Relaxed crystal structures

Zr2Ir (I4/mcm), relaxed in PBEsol:
{"group": "I4/mcm", "cell": {"a": 6.461, "c": 5.655}, "sites": [["Zr", "8h", 0.1695, 0.6695, 0], ["Ir", "4a", 0, 0, 0.25]]}
